Relaxed structures from a DFT study of (3-dimethylaminopropyl)dimethylindium adsorbed on α-cristobalite SiO2(101) with 4.9 single silanols per nm²

They can include metastable forms and reference structures, such as a clean host or a free molecule. Learned potentials proposed many of the starting structures, and made any amorphous part.

A slab (C7H34InNO64Si32), relaxed in r2SCAN+rVV10 with the first 40 atoms held:
139
Lattice="12.8567 0 0 -2.0524 12.6918 0 0 0 29" pbc="T T F"
H 7.08 2.814 5
H 3.353 5.987 5
H -0.375 9.16 5
H 8.755 12.333 5
H 1.73 0.184 5.474
H 10.859 3.357 5.474
H 7.132 6.53 5.474
H 3.405 9.703 5.474
O 5.86 1.102 6.332
O 2.133 4.275 6.332
O 11.262 7.448 6.332
O 7.535 10.621 6.332
Si 6.589 2.542 6.355
Si 2.862 5.715 6.355
Si -0.866 8.888 6.355
Si 8.264 12.061 6.355
Si 2.254 0.294 6.843
O 9.267 0.518 6.773
Si 11.383 3.467 6.843
O 5.539 3.691 6.773
Si 7.656 6.64 6.843
O 1.812 6.864 6.773
Si 3.929 9.813 6.843
O 10.941 10.037 6.773
O 0 2.816 6.898
O 9.129 5.989 6.898
O 5.402 9.162 6.898
O 1.675 12.335 6.898
Si 5.232 0.017 7.345
O 2.383 1.84 7.29
Si 1.505 3.19 7.345
O 11.512 5.013 7.29
Si 10.634 6.363 7.345
O 7.785 8.186 7.29
Si 6.907 9.536 7.345
O 4.058 11.358 7.29
O 7.806 2.577 7.414
O 4.078 5.75 7.414
O 0.351 8.923 7.414
O 9.48 12.096 7.414
Si 9.104 1.72 7.845
Si 10.777 11.236 7.846
O 10.409 2.672 7.865
Si 5.38 4.891 7.854
O 6.679 5.849 7.863
Si 1.65 8.065 7.855
O 2.953 9.019 7.864
O -0.775 12.19 7.866
O 5.269 0.635 8.835
O 1.526 3.835 8.828
O 10.667 7.009 8.819
O 6.919 10.172 8.829
O 8.892 1.14 9.334
O 10.557 10.639 9.33
O 5.214 4.308 9.352
O 1.452 7.501 9.357
O 0.142 2.129 10.232
O 9.237 5.315 10.223
Si 4.634 0.374 10.293
Si 0.895 3.564 10.286
Si 10.01 6.737 10.261
O 5.506 8.5 10.271
Si 6.279 9.922 10.288
O 1.805 11.644 10.272
O 3.612 1.578 10.631
O 8.98 7.929 10.611
O -0.136 4.743 10.676
O 5.265 11.123 10.656
Si 9.427 1.341 10.845
Si 11.075 10.82 10.85
Si 5.703 4.51 10.886
Si 1.952 7.682 10.889
O 10.895 0.691 11.006
O -0.313 10.181 11.031
O 7.18 3.903 11.132
O 3.423 7.058 11.086
O 9.573 2.901 11.235
O -1.638 12.383 11.235
Si 12.43 1.068 11.317
O 5.809 6.075 11.264
O 2.063 9.238 11.31
O 5.794 0.394 11.419
O 2.066 3.57 11.402
Si 8.73 4.273 11.364
O 11.174 6.756 11.379
Si 4.96 7.444 11.381
O 7.463 9.937 11.392
Si 1.209 10.608 11.366
O 8.402 0.584 11.833
Si 3.392 2.715 11.765
O 4.659 3.717 11.832
Si -0.367 5.906 11.784
O 0.918 6.884 11.845
Si 8.766 9.057 11.753
O 10.049 10.044 11.831
Si 5.09 12.266 11.796
O 12.517 1.7 12.808
O 8.97 4.946 12.83
O 1.378 11.344 12.805
O 5.092 8.095 12.863
H 9.885 4.934 13.15
H 0.527 1.805 13.218
O 3.069 2.021 13.2
O -0.774 5.296 13.232
H 5.984 8.217 13.209
O 8.443 8.356 13.185
H 8.76 7.456 13.319
O 5.003 11.637 13.286
H 3.478 1.166 13.371
H 4.368 10.93 13.432
H 8.975 12.27 13.39
H 0.689 11.269 13.482
H -0.209 4.689 13.725
H -1.045 12.198 13.908
H 10.242 1.699 14.125
H 7.607 11.391 14.098
C 8.611 11.787 14.295
H 9.281 10.967 14.55
H 8.784 0.887 14.748
H 0.965 3.106 14.91
C 9.799 1.218 14.998
H 12.037 3.201 15.009
C -0.803 12.115 14.97
H 0.234 12.414 15.143
H -0.939 11.082 15.297
N 10.634 0.073 15.392
C 0.091 2.926 15.544
H 9.754 1.945 15.808
In -0.057 0.801 16.091
H 0.182 3.554 16.431
H 6.965 12.006 16.524
C 8.053 12.125 16.622
H 8.491 11.123 16.67
H 10.064 1.203 17.847
C 10.488 0.194 17.886
C 12.006 0.26 18.062
H 10.341 11.978 18.374
H 7.94 12.389 18.728
H 12.283 0.982 18.831

A slab (C7H34InNO64Si32), relaxed in r2SCAN+rVV10 with the first 40 atoms held:
139
Lattice="12.8567 0 0 -2.0524 12.6918 0 0 0 29" pbc="T T F"
H 7.08 2.814 5
H 3.353 5.987 5
H -0.375 9.16 5
H 8.755 12.333 5
H 1.73 0.184 5.474
H 10.859 3.357 5.474
H 7.132 6.53 5.474
H 3.405 9.703 5.474
O 5.86 1.102 6.332
O 2.133 4.275 6.332
O 11.262 7.448 6.332
O 7.535 10.621 6.332
Si 6.589 2.542 6.355
Si 2.862 5.715 6.355
Si -0.866 8.888 6.355
Si 8.264 12.061 6.355
Si 2.254 0.294 6.843
O 9.267 0.518 6.773
Si 11.383 3.467 6.843
O 5.539 3.691 6.773
Si 7.656 6.64 6.843
O 1.812 6.864 6.773
Si 3.929 9.813 6.843
O 10.941 10.037 6.773
O 0 2.816 6.898
O 9.129 5.989 6.898
O 5.402 9.162 6.898
O 1.675 12.335 6.898
Si 5.232 0.017 7.345
O 2.383 1.84 7.29
Si 1.505 3.19 7.345
O 11.512 5.013 7.29
Si 10.634 6.363 7.345
O 7.785 8.186 7.29
Si 6.907 9.536 7.345
O 4.058 11.358 7.29
O 7.806 2.577 7.414
O 4.078 5.75 7.414
O 0.351 8.923 7.414
O 9.48 12.096 7.414
Si 9.103 1.72 7.847
Si 5.38 4.893 7.848
Si 10.778 11.239 7.848
O 10.409 2.671 7.865
O 6.68 5.851 7.862
Si 1.649 8.064 7.854
O 2.952 9.019 7.864
O -0.774 12.191 7.867
O 5.238 0.628 8.839
O 1.549 3.814 8.833
O 10.678 7.01 8.819
O 6.914 10.176 8.828
O 8.883 1.149 9.341
O 5.217 4.304 9.341
O 1.451 7.486 9.35
O 10.557 10.668 9.344
O 0.113 2.139 10.242
O 9.256 5.308 10.214
Si 4.606 0.404 10.306
Si 0.899 3.556 10.283
Si 10.02 6.734 10.259
O 5.461 8.531 10.263
Si 6.262 9.936 10.283
O 1.764 11.682 10.333
O 3.608 1.626 10.648
O -0.128 4.758 10.614
O 8.978 7.919 10.598
O 5.268 11.153 10.652
Si 9.422 1.342 10.852
Si 5.718 4.539 10.862
Si 1.946 7.676 10.882
Si 11.06 10.834 10.87
O 10.886 0.684 11.005
O 7.186 3.917 11.116
O 3.416 7.046 11.087
O -0.329 10.202 11.056
O 9.573 2.901 11.248
O 5.833 6.109 11.211
Si 12.415 1.088 11.342
O 2.063 9.24 11.27
O -1.67 12.39 11.305
O 5.79 0.436 11.41
O 2.048 3.57 11.421
Si 8.736 4.278 11.358
O 11.176 6.754 11.388
Si 4.95 7.454 11.368
O 7.445 9.918 11.389
Si 1.2 10.597 11.402
Si 8.754 9.04 11.743
O 8.401 0.587 11.849
Si 3.405 2.769 11.783
O 4.668 3.778 11.822
Si -0.362 5.887 11.753
O 0.905 6.887 11.838
O 10.027 10.038 11.831
Si 5.07 12.292 11.791
O -0.287 1.834 12.776
O 8.961 4.969 12.82
O 5.09 8.074 12.859
O 1.403 11.173 12.904
H 9.863 4.917 13.168
O -0.72 5.167 13.17
H 5.982 8.226 13.192
O 8.442 8.32 13.17
O 3.181 2.122 13.254
H -0.322 4.304 13.334
H 8.708 7.397 13.26
O 4.926 11.66 13.278
H 4.149 11.117 13.444
H 0.647 11.522 13.398
H 8.663 12.349 13.495
H -0.015 1.323 13.55
H 3.947 1.721 13.67
H 10.215 1.706 13.933
H 7.362 11.204 13.863
H -1.554 11.741 13.956
H 9.059 10.777 14.204
C 8.332 11.587 14.198
H 1.619 0.389 14.333
C -1.08 12.309 14.76
H 8.425 0.338 15.048
C 9.977 1.872 14.988
H 9.206 2.653 14.995
H 11.812 3.03 15.193
H -0.465 11.628 15.353
C 9.347 0.613 15.574
N 8.228 12.15 15.552
C 11.235 2.293 15.753
In 12.341 0.443 16.2
H 6.765 10.752 16.189
H 8.455 10.256 16.43
C 7.768 11.102 16.469
H 9.099 0.796 16.624
H 10.962 2.76 16.704
H 7.744 11.488 17.487
H 10.554 11.287 18.222
C 10.549 12.378 18.221
H 0.698 0.024 18.63
H 11.81 0.031 18.887

A slab (C7H34InNO64Si32), relaxed in r2SCAN+rVV10 with the first 40 atoms held:
139
Lattice="12.8567 0 0 -2.0524 12.6918 0 0 0 29" pbc="T T F"
H 7.08 2.814 5
H 3.353 5.987 5
H -0.375 9.16 5
H 8.755 12.333 5
H 1.73 0.184 5.474
H 10.859 3.357 5.474
H 7.132 6.53 5.474
H 3.405 9.703 5.474
O 5.86 1.102 6.332
O 2.133 4.275 6.332
O 11.262 7.448 6.332
O 7.535 10.621 6.332
Si 6.589 2.542 6.355
Si 2.862 5.715 6.355
Si -0.866 8.888 6.355
Si 8.264 12.061 6.355
Si 2.254 0.294 6.843
O 9.267 0.518 6.773
Si 11.383 3.467 6.843
O 5.539 3.691 6.773
Si 7.656 6.64 6.843
O 1.812 6.864 6.773
Si 3.929 9.813 6.843
O 10.941 10.037 6.773
O 0 2.816 6.898
O 9.129 5.989 6.898
O 5.402 9.162 6.898
O 1.675 12.335 6.898
Si 5.232 0.017 7.345
O 2.383 1.84 7.29
Si 1.505 3.19 7.345
O 11.512 5.013 7.29
Si 10.634 6.363 7.345
O 7.785 8.186 7.29
Si 6.907 9.536 7.345
O 4.058 11.358 7.29
O 7.806 2.577 7.414
O 4.078 5.75 7.414
O 0.351 8.923 7.414
O 9.48 12.096 7.414
Si 5.374 4.892 7.844
Si 9.1 1.719 7.854
O 10.409 2.668 7.865
O 6.681 5.843 7.866
Si 1.654 8.067 7.851
O 2.954 9.023 7.862
Si 10.779 11.239 7.857
O -0.773 12.191 7.864
O 5.271 0.663 8.818
O 1.536 3.794 8.84
O 10.677 6.96 8.847
O 6.934 10.176 8.825
O 5.132 4.311 9.328
O 8.852 1.171 9.352
O 1.49 7.501 9.354
O 10.583 10.691 9.366
Si 4.589 0.402 10.249
O 5.521 8.469 10.23
O 1.751 11.678 10.204
O 0.042 2.17 10.287
Si 0.875 3.56 10.29
O 9.25 5.272 10.271
Si 10.034 6.688 10.301
Si 6.284 9.897 10.27
O 3.563 1.602 10.576
O -0.104 4.803 10.605
O 9.017 7.902 10.627
O 5.246 11.079 10.633
Si 5.654 4.488 10.845
Si 9.356 1.327 10.883
Si 1.973 7.724 10.884
Si 11.054 10.88 10.907
O 10.825 0.684 11.016
O 7.113 3.819 10.994
O 3.44 7.105 11.149
O -0.319 10.281 11.12
O 5.81 6.046 11.244
O 2.075 9.29 11.264
O -1.717 12.435 11.342
O 5.745 0.4 11.379
Si 12.338 1.114 11.39
O 9.476 2.873 11.35
O 2.028 3.536 11.425
Si 8.627 4.252 11.367
Si 4.999 7.436 11.371
O 7.45 9.901 11.39
Si 1.225 10.659 11.356
O 11.171 6.679 11.454
O 8.33 0.518 11.842
Si 3.373 2.701 11.755
O 4.613 3.734 11.823
Si -0.306 5.898 11.787
O 0.921 6.954 11.832
Si 8.771 9.037 11.755
O 10.031 10.045 11.844
Si 5.002 12.223 11.754
O 8.713 5.026 12.792
O 5.251 8.102 12.84
O 1.422 11.376 12.81
O 12.487 1.729 12.881
H 12.257 2.654 13.032
H 2.998 1.017 13.148
H 6.174 8.11 13.136
H 2.331 11.406 13.138
O 3.278 1.94 13.186
O -0.427 5.145 13.217
O 8.414 8.315 13.174
O 4.632 11.526 13.182
H 8.806 7.446 13.317
H 4.989 10.647 13.348
H 8.041 4.8 13.457
H 0.39 5.112 13.741
H 2.586 5.441 13.715
H 6.234 3.771 13.991
H 6.213 5.553 13.98
H 1.988 3.938 14.463
C 6.196 4.666 14.617
C 2.414 4.924 14.662
H 4.917 1.433 14.905
H 7.041 4.686 15.309
H 1.733 5.512 15.282
H 2.64 1.788 15.519
In 4.309 4.689 15.739
C 5.222 1.557 15.943
H 6.225 1.981 15.967
H 5.239 0.576 16.435
C 2.93 1.912 16.56
N 4.288 2.466 16.62
H 2.224 2.591 17.035
H 2.885 0.94 17.07
C 4.412 5.194 17.878
C 4.707 2.688 18.024
H 5.791 2.837 18.011
H 5.431 5.504 18.125
H 3.748 6.016 18.15
H 4.503 1.78 18.609
C 4.05 3.918 18.641
H 2.964 3.781 18.662
H 4.362 3.958 19.692
